Relaxed structures from a DFT study of one He atom in amorphous sp²-bonded BN

They can include metastable forms, forms that only their symmetry keeps from distorting, and reference structures, such as a clean host or a free molecule. Many lattices were held, and may come from another functional. Learned potentials proposed many of the starting structures, and made any amorphous part.

A cell of the film with one added He (66 B, 1 He and 66 N atoms), relaxed in r2SCAN+rVV10:
133
Lattice="10.9926 0.2315 -0.1493 0.2331 10.9581 -0.2662 -0.1488 -0.2657 10.8609" pbc="T T T"
N 10.691 7.452 -0.051
B 9.337 7.91 -0.004
B 8.077 1.866 0.145
N 8.091 7.147 0.144
B 8.888 10.51 0.3
B 0.128 5.815 0.414
N 3.781 8.849 0.644
B 3.019 3.282 0.703
N 7.774 4.632 0.745
B 5.197 8.611 0.665
B 3.023 0.86 0.792
N 3.87 2.088 0.815
B 7.997 6.044 1.081
N 7.849 2.194 1.506
N 3.267 4.389 1.577
B 6.715 10.504 1.613
N 8.166 10.719 1.584
B 5.011 2.031 1.725
N 0.867 5.593 1.662
N 6.103 9.137 1.725
B 3.117 9.606 1.692
B 7.883 3.586 1.802
B 2.335 5.484 1.818
N 5.551 0.657 1.941
N 3.113 0.066 1.993
B 4.46 4.311 2.448
N 2.876 6.668 2.413
B 8.103 1.121 2.455
N 8.358 6.289 2.473
B 4.294 0.486 2.725
N 2.27 9.056 2.678
N 5.118 3.04 2.782
B 1.935 7.691 2.803
B 4.221 6.729 2.883
B 9.087 5.128 2.992
N 4.958 5.511 3.008
B 0.311 6.068 3.011
B 6.104 8.517 3.019
N 8.444 3.866 3.084
He 1.631 2.454 3.449
N 10.412 5.322 3.45
N 4.816 7.92 3.457
B 7.601 6.856 3.551
N 0.796 7.283 3.616
N 8.528 1.436 3.812
B 8.992 2.831 3.918
N 7.309 8.304 3.85
N 4.428 1.097 4.046
B 2.255 9.713 3.962
B 5.075 2.405 4.152
B 5.533 5.558 4.361
N 3.618 9.954 4.49
N 6.868 5.919 4.556
B 4.172 8.55 4.586
N 1.017 9.576 4.716
B 10.419 4.691 4.753
B 0.539 8.209 4.756
B 4.386 0.003 4.944
N 10.013 3.265 4.86
B 8.912 0.698 5.046
B 7.684 8.215 5.255
N 10.323 0.88 5.503
N 5.382 2.981 5.482
N 4.57 5.355 5.49
N 8.635 7.102 5.515
B 0.656 10.675 5.635
B 10.696 2.285 5.671
B 7.761 5.919 5.657
N 5.673 10.863 5.695
B 10.007 6.932 5.784
N 4.053 7.857 5.819
N 10.454 5.532 5.902
N 10.966 8.022 5.885
B 6.964 10.284 5.858
N 8.049 0.026 6.013
B 4.527 4.042 6.049
B 3.882 6.424 6.149
N 7.056 8.899 6.356
N 0.772 2.453 6.736
N 8.1 5.015 6.703
B 5.817 2.351 6.765
B 9.53 4.853 6.814
N 1.379 0.02 6.933
B 4.407 8.678 6.955
B 8.805 10.938 7.14
B 4.587 0.166 7.17
N 3.678 3.749 7.222
B 2.479 9.9 7.179
N 2.963 6.156 7.265
B 0.58 8.083 7.302
N 3.93 10.043 7.28
B 1.529 1.378 7.353
N 1.96 8.569 7.417
N 4.771 1.553 7.533
N 6.957 2.845 7.556
B 0.552 3.617 7.623
B 6.65 8.249 7.64
B 2.754 4.761 7.694
B 3.631 2.393 7.803
B 7.625 4.14 7.75
N 10.15 4.068 7.82
N 5.272 7.985 7.908
N 9.097 9.708 7.868
B 2.669 7.411 8.003
N 8.738 1.121 8.294
N 2.474 1.728 8.408
N 1.526 4.358 8.408
B 10.424 9.615 8.444
N 10.889 8.182 8.474
B 7.694 2.074 8.586
N 7.496 7.967 8.769
B 8.531 8.91 8.954
N 11.007 10.77 9.044
N 8.196 4.559 9.093
B 9.694 4.57 9.09
B 4.736 7.664 9.208
N 3.286 7.568 9.307
B 9.486 0.541 9.456
B 2.082 1.695 9.774
B 1.117 4 9.778
N 7.463 2.453 9.969
B 0.317 7.912 10.039
B 1.206 10.295 10.033
N 10.765 4.749 10.098
B 6.993 7.441 10.074
B 7.666 3.856 10.25
N 5.59 7.633 10.375
B 2.755 8.319 10.421
N 1.381 8.88 10.445
N 9 9.036 10.384
N 1.91 2.997 10.501
N 1.902 0.442 10.583
N 8.814 0.51 10.712

A cell of the film with one added He (66 B, 1 He and 66 N atoms), relaxed in r2SCAN+rVV10:
133
Lattice="10.9926 0.2315 -0.1493 0.2331 10.9581 -0.2662 -0.1488 -0.2657 10.8609" pbc="T T T"
N 10.689 7.454 -0.057
B 9.335 7.912 -0.009
B 8.074 1.868 0.141
N 8.089 7.149 0.14
B 8.884 10.511 0.297
B 0.127 5.817 0.409
N 3.779 8.856 0.639
B 3.017 3.282 0.702
N 7.774 4.634 0.741
B 5.194 8.614 0.662
B 3.02 0.864 0.788
N 3.871 2.089 0.811
B 7.995 6.046 1.077
N 7.844 2.196 1.503
N 3.259 4.386 1.582
B 6.711 10.505 1.613
N 8.162 10.721 1.581
B 5.009 2.032 1.724
N 0.863 5.596 1.658
N 6.101 9.137 1.723
B 3.113 9.61 1.688
B 7.881 3.587 1.798
B 2.33 5.485 1.817
N 5.545 0.656 1.944
N 3.104 0.071 1.991
He 0.077 2.285 1.979
B 4.455 4.31 2.448
N 2.873 6.669 2.408
B 8.099 1.123 2.452
N 8.354 6.291 2.469
B 4.286 0.49 2.725
N 2.267 9.058 2.673
N 5.117 3.041 2.779
B 1.933 7.693 2.798
B 4.218 6.729 2.879
B 9.084 5.13 2.988
N 4.955 5.512 3.006
B 0.308 6.072 3.006
B 6.101 8.518 3.016
N 8.442 3.868 3.08
N 10.408 5.326 3.444
B 7.598 6.858 3.548
N 4.813 7.92 3.454
N 0.794 7.286 3.612
N 8.526 1.438 3.808
N 7.306 8.305 3.848
B 8.991 2.833 3.913
N 4.415 1.105 4.046
B 2.252 9.714 3.957
B 5.07 2.409 4.15
B 5.532 5.56 4.357
N 3.615 9.955 4.485
N 6.867 5.92 4.552
B 4.17 8.551 4.582
B 10.419 4.693 4.746
N 1.015 9.578 4.712
B 0.537 8.21 4.752
B 4.38 0.006 4.939
N 10.016 3.266 4.851
B 8.909 0.7 5.042
B 7.682 8.216 5.253
N 10.321 0.882 5.5
N 5.383 2.985 5.478
N 4.57 5.358 5.487
N 8.633 7.105 5.512
B 0.654 10.677 5.632
B 10.698 2.287 5.664
B 7.76 5.921 5.653
N 5.67 10.864 5.687
B 10.005 6.934 5.779
N 4.053 7.86 5.815
N 10.453 5.534 5.896
N 10.964 8.023 5.881
B 6.962 10.286 5.853
N 8.047 0.028 6.009
B 4.528 4.045 6.047
B 3.882 6.427 6.146
N 7.054 8.902 6.353
N 0.774 2.455 6.729
N 8.101 5.015 6.698
B 5.817 2.354 6.761
B 9.531 4.854 6.809
N 1.378 0.021 6.929
B 4.405 8.681 6.952
B 8.803 10.939 7.136
B 4.586 0.168 7.164
N 3.68 3.751 7.219
B 2.478 9.902 7.174
B 1.529 1.38 7.347
N 2.963 6.158 7.262
B 0.579 8.086 7.298
N 3.929 10.045 7.275
N 1.96 8.571 7.412
N 4.771 1.555 7.528
N 6.956 2.848 7.552
B 0.553 3.619 7.616
B 6.647 8.252 7.637
B 7.626 4.142 7.747
B 2.754 4.763 7.69
B 3.632 2.395 7.798
N 10.151 4.069 7.815
N 5.269 7.987 7.905
N 9.096 9.709 7.864
B 2.668 7.414 7.999
N 8.736 1.123 8.29
N 2.474 1.73 8.402
N 1.526 4.359 8.402
B 10.422 9.618 8.44
N 10.888 8.185 8.47
B 7.692 2.076 8.583
N 7.493 7.969 8.766
B 8.528 8.913 8.95
N 11.004 10.773 9.041
N 8.198 4.56 9.089
B 9.695 4.571 9.085
B 4.734 7.666 9.205
N 3.283 7.571 9.305
B 9.483 0.543 9.453
B 2.083 1.698 9.768
B 1.118 4.002 9.772
N 7.462 2.456 9.965
B 0.315 7.915 10.035
B 1.204 10.298 10.029
N 10.767 4.75 10.093
B 6.99 7.443 10.07
B 7.666 3.858 10.246
N 5.587 7.635 10.372
B 2.752 8.323 10.417
N 1.378 8.884 10.442
N 8.997 9.038 10.381
N 1.914 3.001 10.495
N 1.901 0.446 10.579
N 8.81 0.511 10.708

A cell of the film with one added He (66 B, 1 He and 66 N atoms), relaxed in r2SCAN+rVV10:
133
Lattice="10.9926 0.2315 -0.1493 0.2331 10.9581 -0.2662 -0.1488 -0.2657 10.8609" pbc="T T T"
N 10.691 7.436 -0.051
B 9.337 7.895 -0.002
B 8.075 1.851 0.149
N 8.091 7.132 0.146
B 8.886 10.495 0.305
B 0.127 5.8 0.417
N 3.781 8.835 0.647
B 3.017 3.265 0.71
N 7.773 4.617 0.748
B 5.196 8.596 0.669
B 3.022 0.845 0.795
N 3.871 2.072 0.819
B 7.996 6.029 1.084
N 7.847 2.18 1.51
N 3.26 4.369 1.59
B 6.713 10.489 1.619
N 8.164 10.705 1.588
B 5.011 2.015 1.73
N 0.863 5.579 1.666
N 6.102 9.121 1.729
B 3.115 9.591 1.695
B 7.881 3.571 1.805
B 2.33 5.467 1.826
N 5.548 0.64 1.95
N 3.109 0.052 1.997
He 0.186 2.118 2.074
N 2.873 6.652 2.417
B 8.101 1.107 2.459
B 4.457 4.293 2.455
N 8.355 6.275 2.476
B 4.289 0.473 2.731
N 2.268 9.04 2.68
N 5.12 3.025 2.786
B 1.933 7.676 2.805
B 4.219 6.713 2.886
B 9.084 5.114 2.996
N 4.956 5.495 3.012
B 0.307 6.055 3.014
B 6.101 8.501 3.023
N 8.442 3.852 3.088
N 10.408 5.309 3.452
N 4.814 7.904 3.459
B 7.599 6.841 3.555
N 0.793 7.27 3.618
N 8.526 1.422 3.816
B 8.99 2.817 3.921
N 7.307 8.289 3.855
B 2.253 9.697 3.964
N 4.419 1.087 4.051
B 5.073 2.392 4.156
B 5.532 5.543 4.364
N 3.617 9.939 4.492
N 6.868 5.904 4.559
B 4.171 8.535 4.588
N 1.016 9.561 4.718
B 10.419 4.677 4.755
B 0.536 8.195 4.758
B 4.382 -0.011 4.946
N 10.015 3.251 4.861
B 8.911 0.684 5.05
B 7.683 8.201 5.259
N 10.323 0.867 5.506
N 5.383 2.968 5.485
N 4.571 5.341 5.494
N 8.634 7.088 5.519
B 0.655 10.661 5.638
B 10.698 2.272 5.672
B 7.76 5.905 5.66
N 5.672 10.848 5.695
B 10.006 6.919 5.787
N 4.056 7.843 5.822
N 8.281 10.971 5.751
N 10.454 5.519 5.904
N 10.964 8.008 5.888
B 6.964 10.271 5.861
B 4.529 4.028 6.053
B 3.883 6.41 6.153
N 7.056 8.887 6.359
N 0.774 2.439 6.737
N 8.101 5 6.706
B 5.818 2.338 6.768
B 9.531 4.839 6.817
N 1.379 0.005 6.935
B 4.408 8.665 6.958
B 8.805 10.925 7.144
B 4.587 0.152 7.171
N 3.68 3.735 7.226
B 2.479 9.885 7.18
N 2.964 6.142 7.269
B 0.58 8.07 7.304
N 3.93 10.029 7.282
B 1.529 1.364 7.354
N 1.96 8.554 7.418
N 4.772 1.538 7.535
N 6.958 2.831 7.559
B 0.553 3.603 7.625
B 6.65 8.236 7.644
B 2.755 4.747 7.697
B 3.633 2.379 7.805
B 7.626 4.125 7.754
N 10.152 4.054 7.822
N 5.272 7.972 7.912
N 9.097 9.695 7.872
B 2.669 7.398 8.005
N 8.739 1.108 8.298
N 2.475 1.714 8.409
N 1.527 4.343 8.411
B 10.424 9.602 8.447
N 10.889 8.169 8.476
B 7.694 2.06 8.59
N 7.496 7.953 8.772
B 8.531 8.896 8.957
N 11.007 10.756 9.049
N 8.198 4.543 9.096
B 9.695 4.554 9.093
B 4.736 7.651 9.211
N 3.286 7.555 9.31
B 9.485 0.527 9.46
B 2.084 1.681 9.775
B 1.119 3.985 9.78
N 7.462 2.438 9.973
B 0.317 7.898 10.041
B 1.206 10.281 10.036
N 10.767 4.733 10.101
B 6.993 7.427 10.076
B 7.666 3.841 10.253
N 5.59 7.619 10.378
B 2.754 8.305 10.424
N 1.38 8.867 10.449
N 8.999 9.021 10.388
N 1.914 2.983 10.503
N 1.904 0.428 10.585
N 8.812 0.495 10.716

A cell of the film with one added He (66 B, 1 He and 66 N atoms), relaxed in r2SCAN+rVV10:
133
Lattice="10.9926 0.2315 -0.1493 0.2331 10.9581 -0.2662 -0.1488 -0.2657 10.8609" pbc="T T T"
N 10.693 7.45 -0.05
B 9.339 7.908 -0.001
B 8.08 1.865 0.149
N 8.093 7.145 0.148
B 8.891 10.509 0.305
B 0.129 5.813 0.417
N 3.783 8.845 0.648
B 3.019 3.277 0.711
N 7.778 4.63 0.749
B 5.199 8.608 0.668
B 3.027 0.857 0.794
N 3.875 2.086 0.82
B 7.999 6.042 1.085
N 7.853 2.193 1.511
N 3.262 4.383 1.59
B 6.718 10.503 1.619
N 8.169 10.718 1.589
B 5.015 2.03 1.731
N 0.866 5.594 1.666
N 6.105 9.135 1.728
B 3.12 9.603 1.696
B 7.886 3.584 1.806
B 2.333 5.481 1.825
N 3.117 0.063 1.995
N 5.554 0.655 1.95
He 0.295 1.606 2.329
N 2.875 6.666 2.417
B 8.105 1.121 2.461
B 4.459 4.307 2.455
N 8.359 6.288 2.477
B 4.295 0.486 2.731
N 2.27 9.055 2.68
N 5.122 3.039 2.786
B 1.935 7.69 2.805
B 4.221 6.727 2.886
B 9.088 5.127 2.997
N 4.958 5.509 3.012
B 0.31 6.069 3.014
B 6.104 8.515 3.023
N 8.445 3.865 3.089
N 10.412 5.322 3.453
N 4.816 7.919 3.459
B 7.602 6.854 3.555
N 0.796 7.284 3.618
N 8.526 1.437 3.818
B 8.992 2.83 3.923
N 7.309 8.303 3.854
B 2.256 9.711 3.964
N 4.423 1.1 4.051
B 5.074 2.405 4.157
B 5.534 5.557 4.365
N 3.619 9.952 4.493
N 6.87 5.917 4.559
B 4.173 8.548 4.589
N 1.018 9.576 4.718
B 10.422 4.69 4.756
B 0.539 8.209 4.758
B 4.385 0.002 4.946
N 10.018 3.264 4.862
B 8.912 0.698 5.051
B 7.685 8.214 5.259
N 10.324 0.88 5.507
N 5.386 2.98 5.486
N 4.573 5.354 5.495
N 8.636 7.101 5.518
B 0.657 10.675 5.638
B 10.7 2.285 5.673
B 7.762 5.918 5.66
N 5.674 10.861 5.695
B 10.009 6.932 5.787
N 4.057 7.856 5.822
N 10.457 5.532 5.905
N 10.967 8.022 5.888
B 6.965 10.284 5.862
N 8.05 0.025 6.018
B 4.531 4.041 6.054
B 3.884 6.423 6.153
N 7.058 8.899 6.36
N 0.776 2.452 6.738
N 8.103 5.013 6.706
B 5.82 2.35 6.769
B 9.534 4.853 6.817
N 1.382 0.019 6.935
B 4.409 8.677 6.959
B 8.807 10.937 7.145
B 4.589 0.165 7.172
N 3.683 3.747 7.227
B 2.482 9.899 7.181
N 2.965 6.154 7.269
B 0.582 8.083 7.305
N 3.932 10.041 7.282
B 1.532 1.377 7.356
N 1.963 8.568 7.42
N 4.775 1.551 7.537
N 6.96 2.844 7.56
B 0.555 3.616 7.626
B 6.652 8.248 7.644
B 2.757 4.759 7.698
B 3.636 2.392 7.807
B 7.628 4.139 7.755
N 10.154 4.066 7.823
N 5.274 7.983 7.912
N 9.099 9.706 7.872
B 2.671 7.41 8.006
N 8.741 1.12 8.298
N 2.477 1.726 8.411
N 1.53 4.356 8.412
B 10.426 9.614 8.447
N 10.891 8.18 8.476
B 7.697 2.073 8.591
N 7.498 7.965 8.773
B 8.532 8.909 8.957
N 11.01 10.768 9.048
N 8.2 4.557 9.097
B 9.697 4.568 9.093
B 4.738 7.661 9.212
N 3.288 7.566 9.311
B 9.489 0.539 9.461
B 2.086 1.692 9.777
B 1.12 3.997 9.782
N 7.467 2.451 9.973
B 0.319 7.91 10.041
B 1.209 10.292 10.036
N 10.768 4.746 10.102
B 6.995 7.439 10.077
B 7.67 3.854 10.254
N 5.592 7.63 10.378
B 2.757 8.316 10.425
N 1.383 8.878 10.448
N 9.001 9.035 10.389
N 1.913 2.994 10.506
N 1.908 0.438 10.585
N 8.817 0.508 10.716

A cell of the film with one added He (66 B, 1 He and 66 N atoms), relaxed in r2SCAN+rVV10:
133
Lattice="10.9926 0.2315 -0.1493 0.2331 10.9581 -0.2662 -0.1488 -0.2657 10.8609" pbc="T T T"
N 8.938 0.786 -0.133
N 10.687 7.448 -0.08
B 9.336 7.914 -0.015
N 8.086 7.149 0.127
B 8.029 1.861 0.155
B 8.879 10.518 0.32
B 0.118 5.809 0.392
N 3.77 8.865 0.647
B 3.015 3.285 0.7
N 7.758 4.629 0.735
B 5.181 8.612 0.675
B 3.013 0.872 0.795
N 3.869 2.091 0.813
B 7.985 6.043 1.066
N 7.809 2.195 1.517
N 3.253 4.388 1.581
N 0.856 5.599 1.644
B 6.699 10.502 1.626
N 8.15 10.722 1.599
B 5.003 2.03 1.73
N 6.097 9.131 1.732
B 3.097 9.617 1.692
B 7.861 3.587 1.801
B 2.323 5.486 1.811
N 3.086 0.078 1.999
N 5.53 0.649 1.955
B 4.447 4.31 2.449
N 2.864 6.669 2.408
B 8.078 1.125 2.466
N 8.338 6.289 2.461
B 4.269 0.49 2.733
N 2.256 9.058 2.678
N 5.107 3.04 2.784
B 1.924 7.693 2.798
B 4.209 6.729 2.88
B 9.074 5.13 2.98
N 4.946 5.511 3.006
B 0.299 6.071 2.994
B 6.095 8.511 3.026
N 8.436 3.867 3.077
N 10.399 5.328 3.433
B 7.581 6.847 3.545
N 4.804 7.918 3.454
N 0.784 7.281 3.608
N 8.514 1.44 3.817
B 8.989 2.831 3.908
N 7.298 8.291 3.863
B 2.242 9.707 3.965
N 4.398 1.105 4.051
B 5.055 2.406 4.153
B 5.522 5.552 4.357
N 6.86 5.905 4.55
N 3.606 9.95 4.49
B 4.164 8.547 4.585
B 10.421 4.687 4.732
N 1.004 9.565 4.719
N 10.027 3.258 4.833
B 0.525 8.197 4.755
B 4.37 0.004 4.942
B 8.903 0.701 5.049
B 7.666 8.201 5.272
N 10.317 0.877 5.499
N 5.369 2.979 5.479
N 4.561 5.351 5.487
N 8.615 7.085 5.545
B 10.706 2.279 5.648
B 0.646 10.666 5.635
B 7.751 5.892 5.653
N 5.666 10.864 5.686
B 9.993 6.915 5.787
N 4.054 7.852 5.816
N 10.441 5.513 5.892
N 10.953 8.007 5.886
B 6.957 10.287 5.859
N 8.041 0.031 6.019
B 4.52 4.039 6.05
B 3.877 6.421 6.148
N 7.044 8.904 6.365
N 0.784 2.447 6.711
N 8.093 4.949 6.669
B 5.794 2.335 6.756
B 9.521 4.791 6.782
N 1.371 0.011 6.931
B 4.397 8.668 6.956
B 8.795 10.949 7.147
B 4.575 0.158 7.162
N 3.672 3.747 7.224
B 2.475 9.894 7.174
B 1.524 1.371 7.343
N 2.961 6.154 7.267
B 0.576 8.091 7.296
N 3.925 10.035 7.277
N 1.964 8.561 7.398
N 4.746 1.544 7.521
N 6.927 2.816 7.553
B 0.552 3.603 7.607
B 7.614 4.096 7.733
B 2.748 4.76 7.692
B 6.628 8.274 7.657
B 3.616 2.391 7.797
N 10.147 4.029 7.804
N 5.254 7.974 7.916
N 9.099 9.722 7.873
B 2.663 7.409 8.002
He 9.309 6.584 8.203
N 8.714 1.128 8.31
N 2.459 1.726 8.403
N 1.515 4.355 8.396
B 10.43 9.653 8.447
N 10.918 8.244 8.478
B 7.649 2.057 8.599
N 7.46 8.044 8.802
B 8.52 8.959 8.974
N 8.19 4.503 9.078
B 9.685 4.514 9.079
N 10.994 10.807 9.065
B 4.717 7.66 9.218
N 3.264 7.572 9.314
B 9.467 0.562 9.476
B 2.076 1.702 9.77
B 1.111 3.997 9.766
N 7.393 2.433 9.978
B 0.318 7.939 10.041
B 1.194 10.32 10.048
N 10.751 4.73 10.086
B 6.975 7.468 10.088
B 7.634 3.834 10.243
N 5.568 7.627 10.387
B 2.742 8.336 10.425
N 9.008 9.051 10.401
N 1.914 3.006 10.492
N 1.371 8.908 10.466
N 1.897 0.458 10.587

A cell of the film with one added He (66 B, 1 He and 66 N atoms), relaxed in r2SCAN+rVV10:
133
Lattice="10.9926 0.2315 -0.1493 0.2331 10.9581 -0.2662 -0.1488 -0.2657 10.8609" pbc="T T T"
N 10.713 7.467 -0.067
B 9.359 7.925 -0.018
B 8.098 1.882 0.133
N 8.113 7.163 0.131
B 8.907 10.524 0.287
B 0.151 5.83 0.4
N 3.802 8.865 0.63
B 3.037 3.292 0.696
N 7.801 4.647 0.732
B 5.218 8.627 0.652
B 3.043 0.874 0.779
N 3.893 2.1 0.803
B 8.021 6.059 1.068
N 7.867 2.209 1.494
N 3.279 4.394 1.578
N 0.885 5.607 1.649
B 6.734 10.517 1.604
N 8.185 10.733 1.571
B 5.033 2.043 1.714
N 6.123 9.15 1.714
B 3.134 9.62 1.677
B 7.904 3.6 1.789
B 2.351 5.494 1.81
N 5.569 0.667 1.934
N 3.128 0.081 1.981
B 8.121 1.136 2.443
B 4.478 4.321 2.439
N 2.895 6.679 2.4
N 8.381 6.304 2.459
B 4.309 0.501 2.715
N 2.286 9.068 2.661
N 5.141 3.052 2.77
B 1.954 7.704 2.787
B 4.241 6.741 2.869
B 9.108 5.142 2.979
N 4.98 5.524 2.992
B 0.33 6.082 2.997
B 6.123 8.529 3.007
N 8.465 3.88 3.071
N 10.433 5.336 3.436
N 4.835 7.932 3.444
B 7.622 6.869 3.537
N 0.816 7.296 3.602
N 8.548 1.45 3.799
N 7.33 8.316 3.838
B 9.014 2.844 3.904
B 2.27 9.725 3.945
N 4.44 1.114 4.035
B 5.095 2.418 4.14
B 5.556 5.572 4.345
N 6.891 5.93 4.54
N 3.633 9.966 4.473
B 4.191 8.563 4.571
B 10.443 4.703 4.738
B 0.557 8.221 4.741
N 1.034 9.589 4.7
N 10.039 3.277 4.843
B 4.4 0.014 4.928
B 8.93 0.712 5.033
B 7.707 8.227 5.242
N 10.341 0.893 5.492
N 5.409 2.996 5.466
N 4.593 5.369 5.474
N 8.657 7.114 5.502
B 7.783 5.931 5.642
B 0.674 10.687 5.622
B 10.719 2.297 5.656
N 5.688 10.864 5.677
B 10.028 6.944 5.77
N 4.076 7.872 5.805
B 6.984 10.297 5.843
N 10.477 5.544 5.888
N 10.986 8.034 5.871
N 8.065 0.043 6.001
B 4.55 4.055 6.032
B 3.905 6.438 6.135
N 7.083 8.914 6.343
N 0.795 2.464 6.721
N 8.124 5.026 6.688
B 5.84 2.369 6.752
B 9.554 4.864 6.8
N 1.398 0.031 6.919
B 4.429 8.694 6.94
B 8.823 10.954 7.128
B 4.607 0.177 7.152
N 3.697 3.759 7.2
B 2.498 9.912 7.164
B 1.55 1.389 7.338
N 2.987 6.168 7.251
B 0.6 8.097 7.288
N 3.948 10.057 7.266
N 1.981 8.58 7.401
N 4.794 1.565 7.514
N 6.976 2.863 7.547
B 0.575 3.628 7.607
B 6.674 8.264 7.625
B 7.648 4.156 7.739
B 2.776 4.773 7.676
B 3.653 2.405 7.782
N 10.174 4.079 7.806
N 5.296 8.002 7.893
N 9.119 9.725 7.854
B 2.692 7.425 7.987
N 8.757 1.137 8.281
N 2.497 1.74 8.391
N 1.55 4.37 8.392
B 10.445 9.632 8.43
N 10.909 8.199 8.46
B 7.714 2.091 8.575
N 7.52 7.98 8.755
B 8.554 8.925 8.939
N 11.027 10.786 9.031
N 8.222 4.575 9.08
B 9.719 4.585 9.075
B 4.76 7.684 9.194
N 3.31 7.585 9.291
B 9.506 0.556 9.443
B 2.107 1.709 9.758
B 1.142 4.014 9.762
He 4.963 4.606 9.914
N 7.487 2.47 9.957
B 0.338 7.927 10.024
B 1.227 10.31 10.018
N 10.791 4.765 10.082
B 7.016 7.458 10.06
B 7.694 3.872 10.238
N 5.613 7.655 10.36
B 2.777 8.335 10.405
N 1.403 8.896 10.43
N 9.02 9.051 10.371
N 1.937 3.012 10.485
N 1.925 0.457 10.568
N 8.835 0.525 10.7

A cell of the film with one added He (66 B, 1 He and 66 N atoms), relaxed in r2SCAN+rVV10:
133
Lattice="10.9552 0.1116 -0.0539 0.1115 10.958 -0.0725 -0.0525 -0.0723 10.4392" pbc="T T T"
B 2.256 9.922 -0.017
N 8.067 5.55 0.14
B 9.69 10.376 0.061
B 3.877 1.93 0.177
B 4.738 6.727 0.246
B 8.644 6.966 0.219
N 9.967 0.854 0.313
B 5.73 0.13 0.388
N 3.271 6.929 0.398
N 10.091 7.142 0.544
B 0.406 0.65 0.624
N 6.672 3.476 0.578
B 6.761 5.002 0.562
N 5.593 5.823 1.066
B 10.832 8.239 1.13
N 10.125 9.552 1.238
N 7.727 1.285 1.326
B 9.183 1.274 1.427
N 2.656 10.061 1.362
N 3.249 1.662 1.469
B 2.409 6.941 1.532
B 7.386 2.728 1.584
N 1.269 7.991 1.597
B 2.363 0.568 1.703
N 5.92 10.868 1.794
N 0.957 0.931 1.907
B 7.233 0.118 2.049
B 1.84 9.243 2.209
B 5.266 5.693 2.512
B 3.128 2.514 2.637
B 9.602 9.752 2.582
N 2.821 6.192 2.664
N 8.168 10.125 2.716
N 9.686 1.504 2.757
N 7.955 3.211 2.84
N 2.222 3.677 2.808
B 3.137 4.789 2.784
B 0.155 1.454 2.943
B 5.314 10.232 2.934
N 4.539 4.52 2.988
B 7.43 9.034 3.314
N 5.824 6.68 3.44
N 6.019 9.115 3.487
B 8.639 2.145 3.594
N 1.762 9.575 3.643
B 7.249 6.632 3.735
N 8.101 7.821 3.727
B 5.194 7.962 3.687
N 4.102 10.685 3.686
N 4.032 2.283 3.763
B 4.923 3.428 3.831
B 1.201 3.524 3.822
B 7.335 4.081 3.833
N 10.269 9.089 3.752
B 2.826 7.037 3.856
B 3.235 9.539 3.93
B 9.539 7.875 4.009
N 3.776 8.169 3.958
N 0.67 2.181 4.08
N 7.868 5.388 4.124
B 4.442 1.033 4.282
B 0.647 9.147 4.442
N 6.212 3.364 4.467
B 0.555 6.025 4.516
N 10.155 6.626 4.458
N 0.672 4.577 4.671
N 1.774 6.832 4.732
N 8.101 1.787 4.938
B 6.628 2.066 4.941
B 8.957 5.867 4.983
N 5.593 1.066 5.249
B 0.104 1.9 5.343
N 10.274 0.852 5.725
N 0.884 8.769 5.889
B 8.848 1.035 5.972
B 0.385 4.209 6.026
B 1.709 7.575 5.981
He 7.456 8.849 6.329
N 0.349 2.845 6.373
N 8.806 6.042 6.374
B 5.223 1.079 6.649
B 10.857 0.347 6.942
B 10.137 6.369 6.938
B 10.847 8.895 6.937
N 0.045 5.082 7.135
N 2.129 6.888 7.215
N 8.322 0.636 7.333
N 4.351 2.101 7.253
B 3.223 5.855 7.438
N 4.525 6.47 7.41
N 10.362 10.108 7.442
B 4.48 3.575 7.466
N 5.79 4.246 7.532
B 7.998 5.679 7.502
N 10.616 7.558 7.506
N 5.896 0.223 7.647
B 5.717 5.699 7.602
B 0.704 2.405 7.668
N 0.806 0.996 7.8
N 3.24 4.376 7.794
N 4.647 9.091 7.905
B 7.058 1.07 7.97
N 6.914 6.488 8.008
B 7.016 3.633 8.134
B 0.985 6.961 8.083
B 9.124 10.567 8.058
N 8.197 4.412 8.265
B 4.735 7.693 8.251
N 3.044 0.129 8.433
B 3.658 1.483 8.364
B 0.127 4.511 8.429
B 5.673 10.085 8.375
B 3.442 9.666 8.472
N 6.898 2.298 8.717
N 0.996 3.394 8.714
B 2.441 3.504 8.725
B 1.631 0.383 8.796
B 6.661 7.138 9.281
N 3.188 2.43 9.418
N 10.248 5.168 9.45
N 2.582 8.883 9.388
N 8.791 9.973 9.387
B 8.848 4.86 9.523
N 1.143 6.71 9.49
N 5.258 7.312 9.568
B 7.571 9.268 9.821
N 6.293 10.03 9.767
B 2.343 7.506 9.867
B 6.203 2.344 9.99
N 1.216 -0.049 10.069
B 10.852 6.316 10.067
N 7.667 7.839 10.117
N 5.164 1.352 10.329
